Relaxed crystal structures

Gd2ZnSb4 (P-4m2), relaxed in r2SCAN+rVV10:
{"group": "P-4m2", "cell": {"a": 4.301, "c": 9.921}, "sites": [["Gd", "2g", 0, 0.5, 0.2504], ["Zn", "1a", 0, 0, 0], ["Sb", "1c", 0.5, 0.5, 0.5], ["Sb", "1d", 0, 0, 0.5], ["Sb", "2g", 0, 0.5, 0.8453]]}

Gd2NiSb4 (P-4m2), relaxed in r2SCAN+rVV10:
{"group": "P-4m2", "cell": {"a": 4.305, "c": 9.421}, "sites": [["Gd", "2g", 0, 0.5, 0.2348], ["Ni", "1a", 0, 0, 0], ["Sb", "1c", 0.5, 0.5, 0.5], ["Sb", "1d", 0, 0, 0.5], ["Sb", "2g", 0, 0.5, 0.8726]]}

U2NiSb4 (P-4m2), relaxed in PBE:
{"group": "P-4m2", "cell": {"a": 4.358, "c": 8.956}, "sites": [["U", "2g", 0, 0.5, 0.2266], ["Ni", "1a", 0, 0, 0], ["Sb", "1c", 0.5, 0.5, 0.5], ["Sb", "1d", 0, 0, 0.5], ["Sb", "2g", 0, 0.5, 0.8515]]}

U2CoSb4 (P-4m2), relaxed in r2SCAN+rVV10:
{"group": "P-4m2", "cell": {"a": 4.37, "c": 9.016}, "sites": [["U", "2g", 0, 0.5, 0.2262], ["Co", "1a", 0, 0, 0], ["Sb", "1c", 0.5, 0.5, 0.5], ["Sb", "1d", 0, 0, 0.5], ["Sb", "2g", 0, 0.5, 0.8584]]}

Zr2NiSb4 (P-4m2), relaxed in PBE:
{"group": "P-4m2", "cell": {"a": 4.247, "c": 8.749}, "sites": [["Zr", "2g", 0, 0.5, 0.238], ["Ni", "1a", 0, 0, 0], ["Sb", "1c", 0.5, 0.5, 0.5], ["Sb", "1d", 0, 0, 0.5], ["Sb", "2g", 0, 0.5, 0.8566]]}

U2RuSb4 (P-4m2), relaxed in r2SCAN+rVV10:
{"group": "P-4m2", "cell": {"a": 4.427, "c": 9.103}, "sites": [["U", "2g", 0, 0.5, 0.2278], ["Ru", "1a", 0, 0, 0], ["Sb", "1c", 0.5, 0.5, 0.5], ["Sb", "1d", 0, 0, 0.5], ["Sb", "2g", 0, 0.5, 0.85]]}

U2CoBiSb3 (P-4m2), relaxed in r2SCAN+rVV10:
{"group": "P-4m2", "cell": {"a": 4.407, "c": 9.097}, "sites": [["U", "2g", 0, 0.5, 0.2196], ["Co", "1a", 0, 0, 0], ["Bi", "1c", 0.5, 0.5, 0.5], ["Sb", "1d", 0, 0, 0.5], ["Sb", "2g", 0, 0.5, 0.8587]]}

Pa2CoSb4 (P-4m2), relaxed in r2SCAN+rVV10:
{"group": "P-4m2", "cell": {"a": 4.332, "c": 8.89}, "sites": [["Pa", "2g", 0, 0.5, 0.2206], ["Co", "1a", 0, 0, 0], ["Sb", "1c", 0.5, 0.5, 0.5], ["Sb", "1d", 0, 0, 0.5], ["Sb", "2g", 0, 0.5, 0.8557]]}

Pa2RuSb4 (P-4m2), relaxed in PBE:
{"group": "P-4m2", "cell": {"a": 4.449, "c": 8.97}, "sites": [["Pa", "2g", 0, 0.5, 0.2192], ["Ru", "1a", 0, 0, 0], ["Sb", "1c", 0.5, 0.5, 0.5], ["Sb", "1d", 0, 0, 0.5], ["Sb", "2g", 0, 0.5, 0.8399]]}

Pa2FeSb4 (P-4m2), relaxed in r2SCAN+rVV10:
{"group": "P-4m2", "cell": {"a": 4.373, "c": 9}, "sites": [["Pa", "2g", 0, 0.5, 0.2258], ["Fe", "1a", 0, 0, 0], ["Sb", "1c", 0.5, 0.5, 0.5], ["Sb", "1d", 0, 0, 0.5], ["Sb", "2g", 0, 0.5, 0.8563]]}

Pa2RhSb4 (P-4m2), relaxed in PBE:
{"group": "P-4m2", "cell": {"a": 4.43, "c": 9.016}, "sites": [["Pa", "2g", 0, 0.5, 0.2251], ["Rh", "1a", 0, 0, 0], ["Sb", "1c", 0.5, 0.5, 0.5], ["Sb", "1d", 0, 0, 0.5], ["Sb", "2g", 0, 0.5, 0.839]]}

Pa2IrSb4 (P-4m2), relaxed in PBE:
{"group": "P-4m2", "cell": {"a": 4.445, "c": 9.018}, "sites": [["Pa", "2g", 0, 0.5, 0.2232], ["Ir", "1a", 0, 0, 0], ["Sb", "1c", 0.5, 0.5, 0.5], ["Sb", "1d", 0, 0, 0.5], ["Sb", "2g", 0, 0.5, 0.8366]]}

Pa2RhSb4 (P-4m2), relaxed in r2SCAN+rVV10:
{"group": "P-4m2", "cell": {"a": 4.389, "c": 9.017}, "sites": [["Pa", "2g", 0, 0.5, 0.2263], ["Rh", "1a", 0, 0, 0], ["Sb", "1c", 0.5, 0.5, 0.5], ["Sb", "1d", 0, 0, 0.5], ["Sb", "2g", 0, 0.5, 0.8424]]}
